Relaxed surfaces of Ir2GaO6 (Cmmm)

Miller indices refer to the conventional cell with roughly a = 6.3 Å, b = 19.2 Å, c = 3.1 Å. A slab's termination, or an adsorbate's site, needn't be the most stable one. Unless it was free, the lattice is the bulk crystal's, which may come from another functional.

A (010) slab (8 Ga, 16 Ir and 48 O atoms, net moment 1.6 μB), relaxed in r2SCAN:
72
Lattice="6.216 0 0 3.108 6.321 0 0 0 32.7184" pbc="T T F"
O 1.551 0.004 7.131
O 4.665 0.004 7.131
Ir 3.108 0.006 8.293
Ir 6.216 0.006 8.289
O 3.108 1.971 8.273
O 6.216 1.977 8.267
O 3.108 4.355 8.27
O 6.216 4.361 8.276
Ga 4.662 3.166 8.503
Ga 7.77 3.166 8.503
O 1.552 0.007 9.548
O 4.664 0.007 9.548
O 4.662 3.164 10.387
O 7.77 3.164 10.387
Ir 1.554 0.005 11.528
Ir 4.662 0.005 11.528
O 3.108 1.236 11.555
O 6.216 1.237 11.555
Ir 3.108 3.165 11.611
Ir 6.216 3.166 11.611
O 3.108 5.095 11.551
O 6.216 5.095 11.552
O 4.662 3.167 12.824
O 7.77 3.167 12.824
O 1.555 0.001 13.51
O 4.661 0.001 13.51
Ir 3.108 0.002 14.739
Ir 6.216 0.002 14.739
O 3.108 1.932 14.761
O 6.216 1.93 14.758
Ga 1.554 3.161 14.795
Ga 4.662 3.161 14.795
O 3.108 4.397 14.765
O 6.216 4.395 14.767
O 1.554 0.008 15.954
O 4.662 0.008 15.954
O 1.554 3.159 16.764
O 4.662 3.159 16.764
Ga 1.554 0.006 17.924
Ga 4.662 0.006 17.924
O 3.108 1.237 17.961
O 6.216 1.235 17.957
Ir 3.108 3.165 17.98
Ir 6.216 3.166 17.98
O 3.108 5.091 17.953
O 6.216 5.093 17.951
O 4.663 3.166 19.208
O 7.769 3.166 19.208
O 1.554 0 19.895
O 4.662 0 19.895
Ir 3.108 0.001 21.107
Ir 6.216 0.002 21.107
O 3.108 1.931 21.164
O 6.216 1.931 21.163
Ir 1.554 3.162 21.19
Ir 4.662 3.162 21.19
O 3.108 4.393 21.167
O 6.216 4.393 21.167
O 1.554 0.003 22.331
O 4.662 0.003 22.331
O 1.556 3.16 23.17
O 4.66 3.16 23.17
Ga 1.554 0.002 24.216
Ga 4.662 0.002 24.216
O 6.216 1.196 24.445
Ir 3.108 3.162 24.429
Ir 6.216 3.162 24.425
O 3.108 5.133 24.448
O 6.216 5.127 24.442
O 3.108 1.19 24.451
O 1.557 3.163 25.587
O 4.659 3.163 25.587
